Relaxed structures: F-43m SiC(111)B on P63mc GaN(0001)A

4 cells of SiC(111)B on 4 of GaN(0001)A, with [1-10] along [11-20]; the film is strained by +3.5% and +3.5% in the plane and −0.7% along its normal. The learned potential PET-MAD placed the film on the substrate, for up to three pairs of terminations. DFT then relaxed up to 6 Å on each side of the interface, with the rest of the substrate held and the rest of the film rigid, and the same atoms of each slab alone.

The interface (36 C, 36 Ga, 36 N and 36 Si atoms), relaxed in r2SCAN+rVV10:
144
Lattice="6.3647 0 0 -3.1824 5.512 0 0 0 60.48" pbc="T T F"
N 1.593 0.886 7.892
N -0.026 3.689 7.894
N 3.21 3.69 7.892
Ga -1.589 4.594 8.437
Ga 0.217 1.96 8.5
Ga 2.969 1.961 8.498
Ga 1.592 4.343 8.499
N -0.011 1.831 10.433
N 3.195 1.831 10.432
N 1.592 4.606 10.431
N -1.59 4.594 10.456
Ga 1.593 0.893 11.067
Ga 4.774 0.918 11.065
Ga -0.022 3.688 11.066
Ga 3.207 3.688 11.067
N 1.591 0.919 13.015
N 4.774 0.919 13.015
N 0 3.675 13.015
N 3.182 3.675 13.015
Ga 0 1.837 13.654
Ga 3.182 1.837 13.654
Ga -1.591 4.593 13.654
Ga 1.591 4.593 13.654
N 0 1.837 15.607
N 3.182 1.837 15.607
N -1.591 4.593 15.607
N 1.591 4.593 15.607
Ga 1.591 0.919 16.246
Ga 4.774 0.919 16.246
Ga 0 3.675 16.246
Ga 3.182 3.675 16.246
N 1.591 0.919 18.198
N 4.774 0.919 18.198
N 0 3.675 18.198
N 3.182 3.675 18.198
Ga 0 1.837 18.837
Ga 3.182 1.837 18.837
Ga -1.591 4.593 18.837
Ga 1.591 4.593 18.837
N 0 1.837 20.789
N 3.182 1.837 20.789
N -1.591 4.593 20.789
N 1.591 4.593 20.789
Ga 1.591 0.919 21.428
Ga 4.774 0.919 21.428
Ga 0 3.675 21.428
Ga 3.182 3.675 21.428
N 1.591 0.919 23.381
N 4.774 0.919 23.381
N 0 3.675 23.381
N 3.182 3.675 23.381
Ga 0 1.837 24.02
Ga 3.182 1.837 24.02
Ga -1.591 4.593 24.02
Ga 1.591 4.593 24.02
N -0.001 1.837 25.97
N 3.181 1.835 25.969
N -1.59 4.594 25.969
N 1.588 4.594 25.969
Ga 1.591 0.918 26.603
Ga 4.772 0.918 26.603
Ga -0.001 3.675 26.603
Ga 3.181 3.674 26.601
N 3.181 3.674 28.535
N 1.587 0.919 28.557
N 4.774 0.919 28.557
N -0.002 3.671 28.557
Ga -0.002 1.836 29.153
Ga 3.181 1.846 29.211
Ga -1.601 4.588 29.211
Ga 1.597 4.588 29.211
C 3.181 1.844 31.24
C -1.599 4.589 31.24
C 1.596 4.589 31.24
N -0.001 1.836 31.26
Si 1.611 0.906 31.81
Si 4.751 0.906 31.81
Si -0.001 3.698 31.81
Si 3.181 3.674 31.816
C 1.578 0.924 33.701
C 4.784 0.924 33.701
C -0.001 3.659 33.701
C 3.181 3.674 33.721
Si 1.594 2.757 34.312
Si 4.769 2.757 34.312
Si -0.001 5.511 34.295
Si 3.182 5.507 34.312
C 6.364 0 36.208
C 1.589 2.754 36.208
C 4.774 2.754 36.208
C -0.001 5.511 36.195
Si -0.001 1.836 36.807
Si 3.182 1.836 36.807
Si -1.592 4.592 36.807
Si 1.59 4.592 36.807
C -0.001 1.836 38.694
C 3.182 1.836 38.694
C -1.592 4.592 38.694
C 1.59 4.592 38.694
Si 1.59 0.917 39.301
Si 4.773 0.917 39.301
Si -0.001 3.673 39.301
Si 3.182 3.673 39.301
C 1.59 0.917 41.188
C 4.773 0.917 41.188
C -0.001 3.674 41.188
C 3.182 3.674 41.188
Si 1.59 2.755 41.796
Si 4.773 2.755 41.796
Si -0.001 5.511 41.796
Si 3.181 5.511 41.796
C 1.59 2.755 43.683
C 4.773 2.755 43.683
C -0.001 5.511 43.683
C 3.182 5.511 43.683
Si -0.001 1.836 44.29
Si 3.182 1.836 44.29
Si -1.592 4.592 44.29
Si 1.59 4.592 44.29
C -0.001 1.836 46.178
C 3.182 1.836 46.178
C -1.592 4.592 46.178
C 1.59 4.592 46.178
Si 1.59 0.917 46.785
Si 4.773 0.917 46.785
Si -0.001 3.673 46.785
Si 3.182 3.673 46.785
C 1.591 0.918 48.721
C 4.773 0.899 48.676
C 0.016 3.684 48.676
C 3.167 3.682 48.677
Si -1.59 2.754 49.144
Si 1.592 2.762 49.306
Si 0.006 5.509 49.308
Si 3.177 5.507 49.306
C -1.591 2.757 50.922
C 1.591 2.772 51.286
C 0.015 5.504 51.289
C 3.166 5.504 51.286
Si -0.069 1.878 51.73
Si 3.253 1.879 51.732
Si -1.592 4.513 51.734
Si 1.591 4.593 51.962
C -1.589 2.755 52.6

The strained slab of F-43m SiC(111)B alone (36 C and 36 Si atoms), relaxed in r2SCAN+rVV10:
72
Lattice="6.3647 0 0 -3.1824 5.512 0 0 0 34.56" pbc="T T F"
C 3.184 1.881 6.612
C -1.628 4.57 6.612
C 1.63 4.571 6.612
Si 1.868 0.759 7.118
Si 4.499 0.759 7.119
Si 3.184 3.674 7.139
Si 0.001 3.993 7.119
C 1.564 0.934 9.003
C 4.803 0.934 9.004
C 0.001 3.641 9.004
C 3.184 3.674 9.054
Si 1.603 2.761 9.61
Si 4.763 2.761 9.61
Si 0.001 5.511 9.598
Si 3.183 5.498 9.611
C 0.001 0.005 11.512
C -1.586 2.753 11.511
C 1.587 2.753 11.511
C 0.001 5.511 11.5
Si 0.001 1.837 12.109
Si 3.183 1.837 12.109
Si -1.59 4.593 12.109
Si 1.592 4.593 12.109
C 0.001 1.837 13.996
C 3.183 1.837 13.996
C -1.59 4.593 13.996
C 1.592 4.593 13.996
Si 1.592 0.918 14.604
Si 4.774 0.918 14.604
Si 0.001 3.674 14.604
Si 3.183 3.674 14.604
C 1.592 0.918 16.491
C 4.775 0.918 16.491
C 0.001 3.674 16.491
C 3.183 3.674 16.491
Si -1.59 2.755 17.098
Si 1.592 2.755 17.098
Si -3.182 5.511 17.098
Si 0.001 5.511 17.098
C 0.001 -0.001 18.985
C 3.183 -0.001 18.985
C -1.59 2.756 18.985
C 1.592 2.756 18.985
Si 0.001 1.837 19.593
Si 3.183 1.837 19.593
Si -1.59 4.593 19.593
Si 1.592 4.593 19.593
C 0.001 1.837 21.48
C 3.183 1.837 21.48
C -1.59 4.593 21.48
C 1.592 4.593 21.48
Si 1.592 0.918 22.087
Si 4.774 0.918 22.087
Si 0.001 3.674 22.087
Si 3.183 3.674 22.087
C 1.593 0.918 24.024
C 4.775 0.9 23.979
C 0.018 3.685 23.979
C 3.168 3.682 23.979
Si -1.589 2.755 24.447
Si 1.594 2.762 24.609
Si 0.007 5.51 24.61
Si 3.178 5.508 24.609
C -1.589 2.758 26.224
C 1.592 2.773 26.588
C 0.016 5.504 26.591
C 3.168 5.504 26.588
Si -0.068 1.879 27.033
Si 3.255 1.88 27.035
Si -1.591 4.514 27.037
Si 1.593 4.594 27.264
C -1.587 2.756 27.902

The interface (36 C, 36 Ga, 36 N and 36 Si atoms), relaxed in r2SCAN+rVV10:
144
Lattice="6.3647 0 0 -3.1824 5.512 0 0 0 60.48" pbc="T T F"
Ga 3.207 3.675 7.506
N 3.183 3.672 9.438
N 1.587 0.918 9.585
N 4.774 0.918 9.584
N -0.002 3.671 9.586
Ga -0.001 1.836 9.979
Ga 3.182 1.805 10.03
Ga -1.565 4.608 10.031
Ga 1.565 4.607 10.028
N 0.001 1.837 12.043
N 3.183 1.847 12.039
N -1.599 4.588 12.039
N 1.6 4.588 12.038
Ga 1.589 0.92 12.611
Ga 4.778 0.92 12.61
Ga 0.001 3.671 12.611
Ga 3.183 3.675 12.635
N 1.591 0.919 14.594
N 4.774 0.919 14.594
N 0 3.675 14.594
N 3.182 3.675 14.594
Ga 0 1.837 15.233
Ga 3.182 1.837 15.233
Ga -1.591 4.593 15.233
Ga 1.591 4.593 15.233
N 0 1.837 17.186
N 3.182 1.837 17.186
N -1.591 4.593 17.186
N 1.591 4.593 17.186
Ga 1.591 0.919 17.825
Ga 4.774 0.919 17.825
Ga 0 3.675 17.825
Ga 3.182 3.675 17.825
N 1.591 0.919 19.777
N 4.774 0.919 19.777
N 0 3.675 19.777
N 3.182 3.675 19.777
Ga 0 1.837 20.416
Ga 3.182 1.837 20.416
Ga -1.591 4.593 20.416
Ga 1.591 4.593 20.416
N 0 1.837 22.369
N 3.182 1.837 22.369
N -1.591 4.593 22.369
N 1.591 4.593 22.369
Ga 1.591 0.919 23.008
Ga 4.774 0.919 23.008
Ga 0 3.675 23.008
Ga 3.182 3.675 23.008
N 1.591 0.919 24.96
N 4.774 0.919 24.96
N 0 3.675 24.96
N 3.182 3.675 24.96
Ga 0 1.837 25.599
Ga 3.182 1.837 25.599
Ga -1.591 4.593 25.599
Ga 1.591 4.593 25.599
N 1.591 4.593 27.526
N -0.008 1.841 27.558
N 3.189 1.841 27.558
N -1.592 4.585 27.558
Ga 1.591 0.918 28.179
Ga 4.773 0.903 28.182
Ga 0.013 3.682 28.182
Ga 3.168 3.682 28.182
N 4.772 0.786 30.145
N 1.59 0.918 30.093
N 0.113 3.74 30.145
N 3.067 3.74 30.145
Ga 0.028 1.82 30.827
Ga 3.152 1.82 30.827
Ga -1.592 4.626 30.827
Si 1.59 4.593 30.77
C 1.59 4.592 32.673
C -0.001 1.836 32.805
C 3.181 1.837 32.805
C -1.592 4.593 32.805
Si 1.59 0.918 33.383
Si 4.772 0.923 33.352
Si -0.006 3.671 33.352
Si 3.186 3.671 33.352
C 1.59 0.918 35.273
C 4.772 0.906 35.252
C 0.009 3.679 35.252
C 3.172 3.68 35.252
Si 4.773 2.755 35.848
Si 1.59 2.756 35.861
Si -0.001 5.511 35.861
Si 3.181 5.511 35.861
C 1.59 2.755 37.754
C 4.773 2.755 37.754
C -0.001 5.511 37.754
C 3.181 5.511 37.754
Si -0.001 1.836 38.361
Si 3.181 1.836 38.361
Si -1.592 4.593 38.361
Si 1.59 4.593 38.361
C -0.001 1.837 40.248
C 3.181 1.837 40.248
C -1.592 4.593 40.248
C 1.59 4.593 40.248
Si 1.59 0.918 40.856
Si 4.772 0.918 40.856
Si -0.001 3.674 40.856
Si 3.181 3.674 40.856
C 1.59 0.918 42.743
C 4.772 0.918 42.743
C -0.001 3.674 42.743
C 3.181 3.674 42.743
Si 1.59 2.755 43.35
Si 4.772 2.755 43.35
Si -0.001 5.511 43.35
Si 3.181 5.511 43.35
C 1.59 2.755 45.238
C 4.773 2.755 45.238
C -0.001 5.511 45.238
C 3.181 5.511 45.238
Si -0.001 1.836 45.845
Si 3.181 1.836 45.845
Si -1.592 4.593 45.845
Si 1.59 4.593 45.845
C -0.001 1.837 47.732
C 3.181 1.837 47.732
C -1.592 4.593 47.732
C 1.59 4.593 47.732
Si 1.59 0.918 48.339
Si 4.772 0.918 48.339
Si -0.001 3.674 48.339
Si 3.181 3.674 48.339
C 1.59 0.916 50.243
C 4.772 0.917 50.208
C -0.001 3.673 50.242
C 3.182 3.673 50.242
Si 1.591 2.754 50.773
Si -1.591 2.759 50.858
Si -3.178 5.507 50.858
Si -0.005 5.507 50.857
C 3.26 0.041 52.734
C 6.291 0.04 52.737
C 4.773 2.662 52.734
C 1.59 2.752 52.773
Si -0.05 1.806 52.989
Si 3.231 1.806 52.989
Si 1.592 4.649 52.989

The strained slab of F-43m SiC(111)B alone (36 C and 36 Si atoms), relaxed in r2SCAN+rVV10:
72
Lattice="6.3647 0 0 -3.1824 5.512 0 0 0 34.56" pbc="T T F"
Si 0 5.511 6.74
C 3.183 1.711 7.586
C -1.483 4.654 7.586
C 1.484 4.654 7.586
C 0.001 1.836 7.701
Si 3.183 3.673 7.953
Si 1.488 0.977 8.267
Si 4.879 0.978 8.267
Si 0 3.553 8.267
C 3.183 3.673 9.966
C 1.601 0.912 10.136
C 4.764 0.912 10.136
C 0.001 3.684 10.136
Si 1.599 2.759 10.691
Si 4.767 2.759 10.691
Si 0.001 5.511 10.718
Si 3.183 5.502 10.691
C -1.59 2.755 12.591
C 1.592 2.755 12.591
C -3.182 5.511 12.591
C 0.001 5.511 12.591
Si 0.001 1.836 13.198
Si 3.183 1.836 13.198
Si -1.59 4.592 13.198
Si 1.592 4.592 13.198
C 0.001 1.836 15.086
C 3.183 1.836 15.086
C -1.59 4.592 15.086
C 1.592 4.592 15.086
Si 1.592 0.917 15.693
Si 4.774 0.917 15.693
Si 0.001 3.673 15.693
Si 3.183 3.673 15.693
C 1.592 0.917 17.58
C 4.774 0.917 17.58
C 0.001 3.673 17.58
C 3.183 3.673 17.58
Si -1.59 2.755 18.187
Si 1.592 2.755 18.187
Si -3.182 5.511 18.187
Si 0.001 5.511 18.187
C -1.59 2.755 20.075
C 1.592 2.755 20.075
C -3.182 5.511 20.075
C 0.001 5.511 20.075
Si 0.001 1.836 20.682
Si 3.183 1.836 20.682
Si -1.59 4.592 20.682
Si 1.592 4.592 20.682
C 0.001 1.836 22.569
C 3.183 1.836 22.569
C -1.59 4.592 22.569
C 1.592 4.592 22.569
Si 1.592 0.917 23.176
Si 4.774 0.917 23.176
Si 0.001 3.673 23.176
Si 3.183 3.673 23.176
C 4.774 0.916 25.045
C 1.592 0.916 25.08
C 0.001 3.672 25.079
C 3.184 3.673 25.08
Si 1.593 2.754 25.61
Si -1.589 2.758 25.695
Si -3.176 5.507 25.695
Si -0.004 5.506 25.694
C 3.262 0.041 27.571
C 6.293 0.04 27.574
C 4.775 2.662 27.571
C 1.592 2.752 27.611
Si -0.048 1.805 27.827
Si 3.233 1.806 27.826
Si 1.594 4.648 27.827
